Relaxed crystal structures

ZrCrP (Pnma), relaxed in r2SCAN:
{"group": "Pnma", "cell": {"a": 6.45, "b": 3.737, "c": 7.659}, "sites": [["Zr", "4c", 0.0275, 0.25, 0.6735], ["Cr", "4c", 0.137, 0.25, 0.0571], ["P", "4c", 0.2674, 0.25, 0.3666]]}

ZrCrP (Pnma), relaxed in PBE:
{"group": "Pnma", "cell": {"a": 6.405, "b": 3.705, "c": 7.577}, "sites": [["Zr", "4c", 0.0311, 0.25, 0.6738], ["Cr", "4c", 0.1326, 0.25, 0.0537], ["P", "4c", 0.2672, 0.25, 0.3655]]}

ScCrP (Pnma), relaxed in r2SCAN:
{"group": "Pnma", "cell": {"a": 6.529, "b": 3.703, "c": 7.666}, "sites": [["Sc", "4c", 0.0356, 0.25, 0.6708], ["Cr", "4c", 0.1268, 0.25, 0.0572], ["P", "4c", 0.2586, 0.25, 0.3628]]}

ZrCrP (P-62m), relaxed in r2SCAN:
{"group": "P-62m", "cell": {"a": 6.531, "c": 3.717}, "sites": [["Zr", "3g", 0.5878, 0, 0.5], ["Cr", "3f", 0.2414, 0, 0], ["P", "2c", "1/3", "2/3", 0], ["P", "1b", 0, 0, 0.5]]}

ZrCrP (P4/nmm), relaxed in r2SCAN:
{"group": "P4/nmm", "origin": 2, "cell": {"a": 3.672, "c": 6.852}, "sites": [["Zr", "2c", 0.25, 0.25, 0.3508], ["Cr", "2a", 0.75, 0.25, 0], ["P", "2c", 0.25, 0.25, 0.7569]]}

ScCrP (P4/nmm), relaxed in r2SCAN:
{"group": "P4/nmm", "origin": 2, "cell": {"a": 3.702, "c": 6.848}, "sites": [["Sc", "2c", 0.25, 0.25, 0.3519], ["Cr", "2a", 0.75, 0.25, 0], ["P", "2c", 0.25, 0.25, 0.7469]]}

ThCrP (P4/nmm), relaxed in r2SCAN:
{"group": "P4/nmm", "origin": 2, "cell": {"a": 4.016, "c": 7.445}, "sites": [["Th", "2c", 0.25, 0.25, 0.3378], ["Cr", "2a", 0.75, 0.25, 0], ["P", "2c", 0.25, 0.25, 0.7851]]}

YCrP (P4/nmm), relaxed in r2SCAN:
{"group": "P4/nmm", "origin": 2, "cell": {"a": 3.921, "c": 7.117}, "sites": [["Y", "2c", 0.25, 0.25, 0.3496], ["Cr", "2a", 0.75, 0.25, 0], ["P", "2c", 0.25, 0.25, 0.7689]]}

ZrCrP (I4/mmm), relaxed in r2SCAN:
{"group": "I4/mmm", "cell": {"a": 3.69, "c": 13.631}, "sites": [["Zr", "4e", 0, 0, 0.3254], ["Cr", "4c", 0, 0.5, 0], ["P", "4e", 0, 0, 0.1236]]}
